Relaxed structures: Os3O6Br5Cl

A uniaxial stress strained Os3O6Br5Cl along [100]. Positive strain is tensile. Indices refer to the conventional cell of the ordered crystal (Fmm2). On the tetragonal axes of the simpler crystal in which Br and Cl aren't told apart, [100] is of the type <110>. The atoms and the rest of the lattice relaxed, so that the only stress is the imposed one.

Os3O6Br5Cl (Fmm2), relaxed in rev-vdW-DF2 (VASP):
{"group": "Fmm2", "cell": {"a": 5.276, "b": 15.819, "c": 14.821}, "sites": [["Br", "4a", 0, 0, 0.8315], ["Br", "8c", 0, 0.165, 0.3306], ["Br", "8c", 0, 0.1671, 0.6703], ["Cl", "4a", 0, 0, 0.1603], ["O", "8b", 0.25, 0.25, 0.0002], ["O", "16e", 0.2499, 0.0833, 0.0009], ["Os", "4a", 0, 0, 0.0013], ["Os", "8c", 0, 0.1666, 0.5006]]}

Os3O6Br5Cl (Fmm2), -1% uniaxial strain along [100], relaxed in r2SCAN+D3(BJ) (VASP):
{"group": "Fmm2", "cell": {"a": 5.194, "b": 15.831, "c": 14.879}, "sites": [["Br", "4a", 0, 0, 0.8331], ["Br", "8c", 0, 0.1656, 0.3326], ["Br", "8c", 0, 0.1667, 0.6684], ["Cl", "4a", 0, 0, 0.1584], ["O", "8b", 0.25, 0.25, 0.0005], ["O", "16e", 0.2499, 0.0833, 0.0007], ["Os", "4a", 0, 0, 0.001], ["Os", "8c", 0, 0.1666, 0.5007]]}

Os3O6Br5Cl (Fmm2), -1% uniaxial strain along [100], relaxed in rev-vdW-DF2 (VASP):
{"group": "Fmm2", "cell": {"a": 5.224, "b": 15.927, "c": 14.84}, "sites": [["Br", "4a", 0, 0, 0.8316], ["Br", "8c", 0, 0.1652, 0.3308], ["Br", "8c", 0, 0.1671, 0.6702], ["Cl", "4a", 0, 0, 0.1601], ["O", "8b", 0.25, 0.25, 0.0003], ["O", "16e", 0.2499, 0.0833, 0.0008], ["Os", "4a", 0, 0, 0.0012], ["Os", "8c", 0, 0.1666, 0.5007]]}

Os3O6Br5Cl (Fmm2), +1% uniaxial strain along [100], relaxed in r2SCAN+D3(BJ) (VASP):
{"group": "Fmm2", "cell": {"a": 5.299, "b": 15.62, "c": 14.844}, "sites": [["Br", "4a", 0, 0, 0.833], ["Br", "8c", 0, 0.1653, 0.3323], ["Br", "8c", 0, 0.1668, 0.6686], ["Cl", "4a", 0, 0, 0.1588], ["O", "8b", 0.25, 0.25, 0.0003], ["O", "16e", 0.2498, 0.0833, 0.0008], ["Os", "4a", 0, 0, 0.0011], ["Os", "8c", 0, 0.1666, 0.5007]]}

Os3O6Br5Cl (Fmm2), +1% uniaxial strain along [100], relaxed in rev-vdW-DF2 (VASP):
{"group": "Fmm2", "cell": {"a": 5.329, "b": 15.711, "c": 14.804}, "sites": [["Br", "4a", 0, 0, 0.8314], ["Br", "8c", 0, 0.1648, 0.3304], ["Br", "8c", 0, 0.1672, 0.6704], ["Cl", "4a", 0, 0, 0.1605], ["O", "8b", 0.25, 0.25, 0.0001], ["O", "16e", 0.2498, 0.0833, 0.0009], ["Os", "4a", 0, 0, 0.0013], ["Os", "8c", 0, 0.1666, 0.5006]]}

Os3O6Br5Cl (Fmm2), +2% uniaxial strain along [100], relaxed in r2SCAN+D3(BJ) (VASP):
{"group": "Fmm2", "cell": {"a": 5.352, "b": 15.517, "c": 14.829}, "sites": [["Br", "4a", 0, 0, 0.8329], ["Br", "8c", 0, 0.1651, 0.3321], ["Br", "8c", 0, 0.1669, 0.6687], ["Cl", "4a", 0, 0, 0.159], ["O", "8b", 0.25, 0.25, 0.0002], ["O", "16e", 0.2498, 0.0833, 0.0009], ["Os", "4a", 0, 0, 0.0012], ["Os", "8c", 0, 0.1666, 0.5006]]}

Os3O6Br5Cl (Fmm2), +2% uniaxial strain along [100], relaxed in rev-vdW-DF2 (VASP):
{"group": "Fmm2", "cell": {"a": 5.382, "b": 15.606, "c": 14.787}, "sites": [["Br", "4a", 0, 0, 0.8313], ["Br", "8c", 0, 0.1646, 0.3302], ["Br", "8c", 0, 0.1673, 0.6705], ["Cl", "4a", 0, 0, 0.1607], ["O", "8b", 0.25, 0.25, 0], ["O", "16e", 0.2498, 0.0833, 0.001], ["Os", "4a", 0, 0, 0.0014], ["Os", "8c", 0, 0.1666, 0.5006]]}

Os3O6Br5Cl (Fmm2), +2% uniaxial strain along [100], other dimensions held, relaxed in r2SCAN+D3(BJ) (VASP):
{"group": "Fmm2", "cell": {"a": 5.352, "b": 15.725, "c": 14.86}, "sites": [["Br", "4a", 0, 0, 0.8333], ["Br", "8c", 0, 0.1652, 0.3326], ["Br", "8c", 0, 0.167, 0.6683], ["Cl", "4a", 0, 0, 0.1584], ["O", "8b", 0.25, 0.25, 0.0003], ["O", "16e", 0.2498, 0.0833, 0.0008], ["Os", "4a", 0, 0, 0.0011], ["Os", "8c", 0, 0.1666, 0.5007]]}

Os3O6Br5Cl (Fmm2), +2% uniaxial strain along [100], other dimensions held, relaxed in rev-vdW-DF2 (VASP):
{"group": "Fmm2", "cell": {"a": 5.382, "b": 15.819, "c": 14.821}, "sites": [["Br", "4a", 0, 0, 0.8317], ["Br", "8c", 0, 0.1648, 0.3308], ["Br", "8c", 0, 0.1673, 0.6701], ["Cl", "4a", 0, 0, 0.1601], ["O", "8b", 0.25, 0.25, 0.0001], ["O", "16e", 0.2498, 0.0833, 0.0009], ["Os", "4a", 0, 0, 0.0013], ["Os", "8c", 0, 0.1667, 0.5006]]}
